Relaxed surfaces of GdAl23Si6O48 (Pm)

Miller indices refer to the conventional cell with roughly a = 11.8 Å, b = 8.6 Å, c = 9.1 Å, beta = 125.6°. A slab's termination, or an adsorbate's site, needn't be the most stable one. Unless it was free, the lattice is the bulk crystal's, which may come from another functional.

A (001) slab (46 Al, 2 Gd, 96 O and 12 Si atoms, net moment 14 μB), relaxed in r2SCAN with the first 55 atoms held:
156
Lattice="8.5409 0 0 0 11.8819 0 0 0 29.2426" pbc="T T F"
O 0 3.861 12.28
O 2.862 3.854 12.31
O 5.679 3.854 12.31
O 1.457 9.748 12.268
O 7.084 9.748 12.268
O 4.27 9.762 12.294
Al 4.27 11.64 13.025
Al 1.389 11.661 12.969
Al 7.152 11.661 12.969
Al 0 5.677 13.052
Al 2.857 5.727 13.077
Al 5.684 5.727 13.077
O 1.445 1.609 13.4
O 7.095 1.609 13.4
O 4.27 1.601 13.453
Al 0 2.551 13.513
O 2.842 7.575 13.499
O 5.699 7.575 13.499
Al 2.853 2.592 13.604
Al 5.688 2.592 13.604
O 0 7.587 13.63
Al 1.448 8.6 13.567
Al 4.27 8.561 13.626
Al 7.093 8.6 13.567
O 2.821 11.211 14.131
O 5.72 11.211 14.131
O 1.423 5.312 14.154
O 4.27 5.333 14.177
O 7.118 5.312 14.154
O 0 11.237 14.161
O 0 3.379 15.066
O 2.854 3.472 15.121
O 5.687 3.472 15.121
O 1.404 9.374 15.179
O 4.27 9.432 15.166
O 7.136 9.374 15.179
Si 1.408 4.442 15.691
Si 7.133 4.442 15.691
Si 4.27 4.541 15.713
Si 2.872 10.507 15.699
Si 5.669 10.507 15.699
Si 0 10.608 15.709
O 0 5.395 16.209
Gd 0 7.54 16.233
O 4.27 11.572 16.211
O 2.822 5.555 16.267
O 5.719 5.555 16.267
O 1.412 11.553 16.251
O 7.129 11.553 16.251
O 1.441 3.652 17.213
O 4.27 3.725 17.235
O 7.1 3.652 17.213
O 0 9.731 17.244
O 2.865 9.799 17.27
O 5.675 9.799 17.27
O 4.271 4.877 7.648
O 2.874 10.514 7.611
O 5.668 10.514 7.611
O 1.416 4.843 7.668
O 7.126 4.842 7.668
O 0 10.766 7.661
Si 0 5.182 8.439
Si 1.481 10.916 8.398
Si 4.271 10.853 8.423
Si 7.061 10.916 8.398
Si 2.858 5.137 8.457
Si 5.683 5.137 8.457
O 1.707 0.58 8.805
O 6.834 0.58 8.805
O 4.271 0.475 9.046
O 2.831 6.641 9.042
O 5.71 6.641 9.042
O 0 6.649 9.071
Gd 0 1.949 9.189
O 0 4.207 9.762
O 2.863 4.249 9.802
O 5.679 4.249 9.802
O 4.271 9.994 9.798
O 1.424 10.107 9.792
O 7.117 10.107 9.792
Al 2.875 1.15 10.246
Al 5.665 1.15 10.246
Al 1.423 7.198 10.337
Al 4.27 7.178 10.326
Al 7.118 7.198 10.337
O 1.538 2.262 10.641
O 7.002 2.262 10.641
O 4.27 2.191 10.688
O 2.846 8.124 10.833
O 5.695 8.124 10.832
O 0 8.159 10.847
Al 1.477 3.994 11.104
Al 4.27 3.953 11.057
Al 7.064 3.994 11.104
Al 2.858 9.895 11.062
Al 5.683 9.895 11.062
Al 0 9.972 11.068
O 1.411 5.863 11.618
O 4.27 5.863 11.628
O 7.13 5.863 11.618
O 2.86 11.768 11.581
O 5.681 11.768 11.581
O 0 11.717 11.701
Al 4.257 0.548 17.821
Al 2.78 6.465 17.756
O 4.266 7.368 17.782
O 7.094 7.547 17.801
O 1.47 7.579 17.788
Al 1.454 0.436 17.878
Al 7.092 0.419 17.852
O 8.535 1.351 17.923
O 2.817 1.474 17.92
O 5.72 1.453 17.89
Al 5.76 6.437 17.876
Al 0.036 3.113 18.251
Al 4.308 9.107 18.273
Al 5.651 3.251 18.383
Al 2.834 3.386 18.439
Al 1.458 9.283 18.404
Al 7.067 9.305 18.449
O 2.552 5.276 18.971
O 1.482 11.077 19.168
O 7.131 11.136 19.169
O 4.28 11.404 19.262
O 5.713 5.528 19.362
O 2.941 9.009 19.542
O 5.644 8.969 19.508
O 1.353 3.019 19.597
O 7.158 3.021 19.593
O 4.282 3.09 19.57
O 8.534 8.9 19.66
Al 2.987 10.729 20.318
O 0.064 5.488 20.461
Al 1.922 5.556 20.576
Al 8.355 7.319 20.631
Al 5.715 11.212 20.57
Al 0.09 10.652 20.694
Al 7.378 4.284 20.908
O 0.285 0.656 21.022
Al 7.369 1.688 21.019
Al 5.084 6.001 21.045
O 5.873 0.958 21.163
Al 1.31 2.218 21.21
O 1.548 7.234 21.186
Al 4.127 3.442 21.285
Al 2.78 8.5 21.287
Al 5.725 8.778 21.282
O 3.412 5.096 21.397
O 6.759 7.264 21.363
O 4.384 10.193 21.428
O 1.728 10.053 21.479
O 6.997 10.16 21.47
O 4.311 7.601 21.554
O 5.772 4.384 21.675
O 8.293 3.008 21.82
O 2.87 2.383 21.877

A (20-1) slab (46 Al, 2 Gd, 96 O and 12 Si atoms, net moment 14 μB), relaxed in r2SCAN with the first 63 atoms held:
156
Lattice="8.5409 0 0 0 14.8186 0 0 0 27.6707" pbc="T T F"
Al 1.389 2.826 11.744
Al 4.27 2.768 11.729
Al 7.152 2.826 11.744
O 0 4.018 11.726
O 0 6.979 11.729
Al 0 10.148 11.709
O 2.851 4.095 11.812
O 5.69 4.095 11.812
Al 2.857 10.129 11.762
Al 5.684 10.129 11.762
O 2.822 6.936 11.894
O 5.719 6.936 11.894
O 1.414 11.472 11.861
O 4.27 11.453 11.857
O 7.127 11.472 11.861
O 1.412 14.367 11.949
O 7.129 14.367 11.949
O 4.27 14.409 11.964
Al 2.791 5.498 12.931
Al 5.75 5.498 12.931
Al 4.27 12.906 12.901
Al 1.421 12.907 12.96
Al 7.12 12.907 12.96
O 4.27 2.517 13.604
O 1.445 2.571 13.607
O 7.095 2.571 13.607
O 2.842 9.884 13.642
O 5.699 9.884 13.642
O 0 9.754 13.666
O 4.27 5.443 13.903
Gd 0 7.159 13.866
O 0 12.798 13.932
O 2.863 12.845 13.903
O 5.678 12.845 13.903
O 1.497 5.582 14.067
O 7.044 5.582 14.067
Al 0 2.548 14.556
Al 2.853 2.461 14.605
Al 5.688 2.461 14.605
Al 4.27 9.851 14.635
Al 1.448 9.914 14.669
Al 7.093 9.914 14.669
O 0 1.081 15.527
O 2.854 1.034 15.625
O 5.687 1.034 15.625
O 1.404 8.382 15.592
O 4.27 8.401 15.649
O 7.136 8.382 15.592
O 0 3.899 15.743
O 2.862 3.869 15.738
O 5.679 3.869 15.738
O 1.457 11.316 15.688
O 4.27 11.291 15.704
O 7.084 11.316 15.688
Al 1.462 5.177 15.844
Al 4.27 5.218 15.773
Al 7.079 5.177 15.844
Al 2.85 12.647 15.783
Al 5.691 12.647 15.783
Al 0 12.657 15.915
O 1.441 13.788 16.004
O 7.1 13.788 16.004
O 4.27 13.772 16.078
O 0 1.963 7.733
O 2.85 1.981 7.724
O 5.691 1.981 7.724
O 4.27 9.52 7.74
O 1.438 9.579 7.718
O 7.103 9.579 7.718
Al 0 9.416 8.526
Al 1.426 1.93 8.576
Al 4.27 1.918 8.573
Al 7.114 1.93 8.576
Al 2.846 9.386 8.574
Al 5.695 9.386 8.574
O 0 7.975 9.64
O 1.451 3.413 9.725
O 7.09 3.413 9.725
O 2.849 7.949 9.729
O 5.692 7.949 9.729
O 1.43 0.497 9.766
O 4.27 0.51 9.777
O 7.111 0.497 9.766
O 4.27 3.405 9.772
O 0 10.814 9.825
O 2.847 10.809 9.834
O 5.694 10.809 9.834
Al 2.839 4.627 9.997
Al 5.702 4.627 9.997
O 1.437 5.826 9.992
O 7.104 5.826 9.992
Al 0 4.642 10.072
O 4.27 5.816 10.061
Al 4.27 12.038 10.057
Al 1.426 12.052 10.065
Al 7.115 12.052 10.065
O 0 13.212 10.12
O 2.855 13.211 10.149
O 5.686 13.211 10.149
Si 1.403 7.444 10.673
Si 7.138 7.444 10.673
Si 0 0.069 10.79
Si 2.839 0.086 10.791
Si 5.702 0.086 10.791
Si 4.27 7.442 10.752
O 0 1.621 11.499
O 2.83 1.671 11.487
O 5.711 1.671 11.487
O 1.42 9.032 11.495
O 4.27 9.02 11.508
O 7.121 9.032 11.495
O 0 6.333 16.153
O 2.87 6.31 16.207
O 5.671 6.31 16.207
Si 1.414 0.534 16.706
Si 7.127 0.534 16.706
Si 4.27 0.518 16.788
Si 2.876 7.91 16.825
Si 5.665 7.91 16.825
Si 0 7.914 16.915
O 0 9.549 17.448
O 2.829 9.585 17.426
O 5.712 9.585 17.426
O 4.27 2.148 17.495
O 1.429 2.182 17.489
O 7.112 2.182 17.489
Al 0 3.346 17.484
Al 2.862 3.335 17.515
Al 5.679 3.335 17.515
Al 1.395 10.789 17.495
Al 4.27 10.765 17.49
Al 7.146 10.789 17.495
O 0 0.153 17.71
O 0 11.931 17.659
O 2.816 0.059 17.8
O 5.725 0.059 17.8
O 4.27 4.538 17.827
O 1.426 4.572 17.78
O 7.115 4.572 17.78
O 2.829 11.981 17.76
O 5.712 11.981 17.76
O 1.426 7.483 17.859
O 4.27 7.509 17.884
O 7.115 7.483 17.859
Al 2.808 13.431 18.933
Al 5.733 13.431 18.933
Al 1.431 6.014 18.989
Al 4.27 6.016 18.989
Al 7.11 6.014 18.989
O 4.27 13.313 19.731
O 0 5.899 19.831
O 2.848 5.92 19.85
O 5.693 5.92 19.85
O 1.485 13.475 19.981
O 7.056 13.475 19.981
Gd 0 14.794 19.952
